Relaxed structures: In0.8125Ga0.1875As/In0.1875Al0.8125As0.8125Sb0.1875 on In0.375Al0.625As(001)

Each layer is strained to the substrate's lattice, and an alloy is one quasirandom cell.

Bulk In0.1875Al0.8125As0.8125Sb0.1875, strained in its (001) plane (13 Al, 13 As, 3 In and 3 Sb atoms), relaxed in r2SCAN+rVV10:
32
Lattice="8.235 0 0 0 8.235 0 0 0 11.6725" pbc="T T T"
In 0.096 0.002 0.644
Al 4.029 8.22 0.624
Al 4.094 4.137 0.731
In 0.018 4.117 0.759
As 2.175 4.139 2.245
As 6.06 4.149 2.241
As 2.188 8.217 2.226
Sb 6.076 8.225 2.219
Al 2.201 2.068 3.566
Al 2.114 6.17 3.648
Al 6.026 2.159 3.674
Al 6.139 6.101 3.753
Sb 0.028 2.006 5.024
As 0.04 6.223 5.02
As 4.073 2.094 5.16
As 4.087 6.144 5.151
Al 4.025 8.23 6.492
Al 4.091 4.125 6.594
Al 0.111 8.13 6.563
In 0.013 4.198 6.679
As 2.096 8.214 8.035
Sb 6.157 8.219 8.023
As 2.186 4.125 8.114
As 6.042 4.128 8.109
Al 2.101 2.06 9.442
Al 6.124 2.136 9.541
Al 2.114 6.165 9.46
Al 6.111 6.095 9.561
As 0.026 2.1 10.768
As 0.025 6.135 10.77
As 4.077 2.082 10.964
As 4.076 6.154 10.962

A superlattice of the two layers (19 Al, 43 As, 5 Ga, 24 In and 5 Sb atoms), relaxed in r2SCAN:
96
Lattice="8.235 0 0 0 8.235 0 0 0 36.0955" pbc="T T T"
In 4.15 8.212 0.725
In 0.007 4.215 0.811
Ga 4.117 4.159 0.756
In 8.197 8.118 0.815
As 2.176 4.147 2.23
As 6.069 4.228 2.279
As 2.09 8.218 2.303
As 6.134 8.112 2.417
In 2.103 2.091 3.821
In 6.144 2.094 3.813
Ga 6.112 6.126 3.856
In 2.116 6.155 3.871
As 0.005 2.059 5.343
As 8.133 6.158 5.26
As 4.214 6.08 5.424
As 4.125 2.152 5.464
Ga 4.136 4.122 6.914
In 8.224 4.131 6.896
In 4.134 8.225 6.924
In 8.215 8.206 6.898
As 2.155 4.127 8.367
As 6.085 4.114 8.39
As 6.174 0.002 8.514
As 2.059 8.23 8.489
In 2.096 2.102 10.04
In 6.146 2.099 10.039
In 2.095 6.137 10.032
In 6.143 6.136 10.031
As 8.226 2.073 11.59
As 8.233 6.16 11.567
As 4.136 2.157 11.695
As 4.123 6.082 11.67
Ga 4.147 4.136 13.149
In 8.198 4.129 13.179
In 4.13 8.223 13.16
In 8.208 8.221 13.162
As 2.17 4.116 14.567
As 2.06 0.014 14.711
As 6.058 4.202 14.708
As 6.157 8.143 14.794
In 2.125 2.121 16.227
In 2.093 6.127 16.203
Ga 6.119 6.153 16.227
In 6.112 2.076 16.256
As 8.14 6.124 17.624
As 0.015 2.106 17.725
As 4.189 6.149 17.783
As 4.103 2.09 17.937
In 0.075 8.208 19.195
Al 4.046 8.19 19.162
In 8.201 4.142 19.329
Al 4.139 4.17 19.283
As 2.175 4.167 20.753
As 6.049 4.162 20.843
As 2.191 8.191 20.75
Sb 6.067 8.219 20.788
Al 2.205 2.074 22.065
Al 6.017 2.155 22.237
Al 2.115 6.167 22.197
Al 6.137 6.111 22.336
Sb 0.041 2.002 23.548
As 0.048 6.222 23.576
As 4.054 2.096 23.698
As 4.079 6.145 23.71
Al 4.017 0 25.035
Al 4.087 4.123 25.143
Al 0.117 8.135 25.101
In 0.017 4.184 25.22
As 2.093 8.218 26.573
Sb 6.157 8.224 26.554
As 2.184 4.126 26.663
As 6.044 4.128 26.652
Al 2.1 2.056 27.979
Al 2.109 6.174 27.997
Al 6.125 2.134 28.08
Al 6.112 6.101 28.099
As 0.029 2.087 29.302
As 0.028 6.15 29.312
As 4.074 2.073 29.494
As 4.07 6.161 29.496
Al 4.025 8.223 30.842
In 0.093 0.008 30.88
In 0.04 4.111 30.947
Al 4.08 4.131 30.916
As 6.063 4.144 32.377
Sb 6.064 8.227 32.446
As 2.18 4.123 32.457
As 2.196 8.225 32.461
Al 2.213 2.069 33.82
Al 6.027 2.198 33.849
Al 6.146 6.056 33.914
Al 2.117 6.16 33.854
Sb 8.234 2.057 35.228
As 0.024 6.158 35.173
As 4.117 6.07 35.312
As 4.124 2.178 35.374
